Relaxed structures: P63/mmc MoTe2(0001) on I4/mmm Ba2ZrO4(001)

5 cells of MoTe2(0001) on 3 of Ba2ZrO4(001), with [1-100] along [1-10]; the film is strained by +0.1% and −3.7% in the plane and +1.5% along its normal. The learned potential PET-MAD placed the film on the substrate, for up to three pairs of terminations. DFT then relaxed up to 6 Å on each side of the interface, with the rest of the substrate held and the rest of the film rigid, and the same atoms of each slab alone.

The interface (18 Ba, 20 Mo, 36 O, 40 Te and 9 Zr atoms), relaxed in r2SCAN+rVV10:
123
Lattice="4.1816 4.1816 0 -8.3632 4.1816 0 0 0 60.48" pbc="T T F"
O -4.193 4.186 7.235
O -0.012 4.186 7.235
O 4.17 4.186 7.235
Ba -2.087 2.093 7.353
Ba 2.094 2.093 7.353
Ba -2.087 6.275 7.353
Zr -0.003 0.002 9.299
O -0.007 2.093 9.305
O -6.277 4.179 9.302
Zr -4.185 4.184 9.299
O -2.095 4.179 9.302
Zr -0.003 4.184 9.299
O 2.086 4.179 9.302
O -4.188 6.275 9.305
O -0.007 6.275 9.305
Ba -2.094 2.091 11.307
Ba 2.088 2.091 11.307
Ba -2.094 6.273 11.307
O -0.006 0.008 11.449
O -4.187 4.19 11.449
O -0.005 4.19 11.449
O -2.091 2.091 13.912
O 2.091 2.091 13.912
O -2.091 6.272 13.912
Ba 0 0 14.048
Ba -4.182 4.182 14.048
Ba 0 4.182 14.048
O -4.182 2.091 16.031
Zr -2.091 2.091 16.031
O 0 2.091 16.031
Zr 2.091 2.091 16.031
O -6.272 4.182 16.031
O -2.091 4.182 16.031
O 2.091 4.182 16.031
O -4.182 6.272 16.031
Zr -2.091 6.272 16.031
Ba 0 0 18.013
Ba -4.182 4.182 18.013
Ba 0 4.182 18.013
O -2.091 2.091 18.149
O 2.091 2.091 18.149
O -2.091 6.272 18.149
O -4.188 4.164 20.627
O 0.027 4.208 20.632
O 4.167 4.17 20.626
Ba -2.095 2.089 20.757
Ba 2.092 2.093 20.756
Ba -2.09 6.273 20.756
O 0.003 2.09 22.723
O -2.091 4.183 22.726
O -4.18 2.09 22.804
O -6.271 4.178 22.752
Zr -4.184 4.179 22.762
Zr 0.003 4.185 22.767
O 2.091 4.184 22.802
Zr 4.178 4.181 22.76
O -4.185 6.274 22.752
Ba -2.048 2.138 24.722
Ba -6.296 6.245 24.711
Ba -2.128 6.255 24.711
O -0.08 4.094 24.837
O -8.305 4.215 24.831
O -4.141 4.236 24.832
Te 0.222 1.836 28.091
Te -5.63 3.525 28.096
Te -2.291 4.35 28.09
Te 1.054 5.179 28.102
Te -4.782 6.858 28.096
Mo -1.711 2.417 29.914
Mo 1.631 3.244 29.912
Mo -7.572 4.088 29.912
Mo -4.221 4.918 29.912
Mo -0.883 5.758 29.911
Te 0.224 1.842 31.731
Te -5.632 3.515 31.729
Te -2.285 4.351 31.732
Te 1.06 5.186 31.725
Te -4.793 6.858 31.729
Te -1.704 2.427 35.251
Te 1.641 3.263 35.251
Te -7.559 4.1 35.251
Te -4.213 4.936 35.251
Te -0.868 5.772 35.251
Mo 0.237 1.857 37.069
Mo -5.617 3.53 37.069
Mo -2.272 4.366 37.069
Mo 1.073 5.203 37.069
Mo -4.781 6.875 37.069
Te -1.705 2.427 38.89
Te 1.64 3.263 38.89
Te -7.559 4.099 38.89
Te -4.214 4.936 38.89
Te -0.869 5.772 38.89
Te 0.236 1.849 42.481
Te -5.618 3.522 42.481
Te -2.273 4.358 42.481
Te 1.072 5.195 42.481
Te -4.782 6.867 42.481
Mo -1.705 2.42 44.3
Mo 1.64 3.256 44.3
Mo -7.559 4.092 44.3
Mo -4.214 4.929 44.3
Mo -0.869 5.765 44.3
Te 0.238 1.849 46.118
Te -5.616 3.522 46.118
Te -2.271 4.358 46.118
Te 1.074 5.195 46.118
Te -4.78 6.867 46.118
Te -1.684 2.438 49.627
Te 1.661 3.274 49.627
Te -7.539 4.111 49.627
Te -4.193 4.947 49.627
Te -0.848 5.783 49.627
Mo 0.255 1.869 51.444
Mo -5.599 3.541 51.444
Mo -2.254 4.378 51.444
Mo 1.091 5.214 51.444
Mo -4.763 6.887 51.444
Te -1.685 2.437 53.257
Te 1.661 3.273 53.257
Te -7.539 4.11 53.257
Te -4.194 4.946 53.257
Te -0.848 5.782 53.257

The strained slab of P63/mmc MoTe2(0001) alone (20 Mo and 40 Te atoms), relaxed in r2SCAN+rVV10:
60
Lattice="4.1816 4.1816 0 -8.3632 4.1816 0 0 0 38.4" pbc="T T F"
Te 0.235 1.839 6.627
Te -5.619 3.512 6.627
Te -2.274 4.348 6.627
Te 1.072 5.185 6.627
Te -4.783 6.857 6.627
Mo -1.708 2.409 8.44
Mo 1.637 3.246 8.44
Mo -7.563 4.082 8.44
Mo -4.217 4.918 8.44
Mo -0.872 5.755 8.44
Te 0.233 1.839 10.257
Te -5.622 3.511 10.257
Te -2.276 4.348 10.257
Te 1.069 5.184 10.257
Te -4.785 6.857 10.257
Te -1.687 2.435 13.767
Te 1.658 3.272 13.767
Te -7.542 4.108 13.767
Te -4.196 4.944 13.767
Te -0.851 5.781 13.767
Mo 0.254 1.866 15.585
Mo -5.601 3.538 15.585
Mo -2.255 4.375 15.585
Mo 1.09 5.211 15.585
Mo -4.764 6.884 15.585
Te -1.688 2.435 17.405
Te 1.657 3.271 17.405
Te -7.542 4.108 17.405
Te -4.197 4.944 17.405
Te -0.852 5.78 17.405
Te 0.253 1.858 20.997
Te -5.601 3.53 20.997
Te -2.256 4.367 20.997
Te 1.089 5.203 20.997
Te -4.765 6.876 20.997
Mo -1.688 2.428 22.815
Mo 1.657 3.264 22.815
Mo -7.542 4.101 22.815
Mo -4.197 4.937 22.815
Mo -0.852 5.773 22.815
Te 0.255 1.858 24.633
Te -5.599 3.53 24.633
Te -2.254 4.367 24.633
Te 1.091 5.203 24.633
Te -4.763 6.876 24.633
Te -1.667 2.446 28.143
Te 1.678 3.283 28.143
Te -7.522 4.119 28.143
Te -4.176 4.955 28.143
Te -0.831 5.792 28.143
Mo 0.272 1.877 29.96
Mo -5.582 3.55 29.96
Mo -2.237 4.386 29.96
Mo 1.108 5.222 29.96
Mo -4.746 6.895 29.96
Te -1.668 2.445 31.773
Te 1.678 3.282 31.773
Te -7.522 4.118 31.773
Te -4.176 4.954 31.773
Te -0.831 5.791 31.773
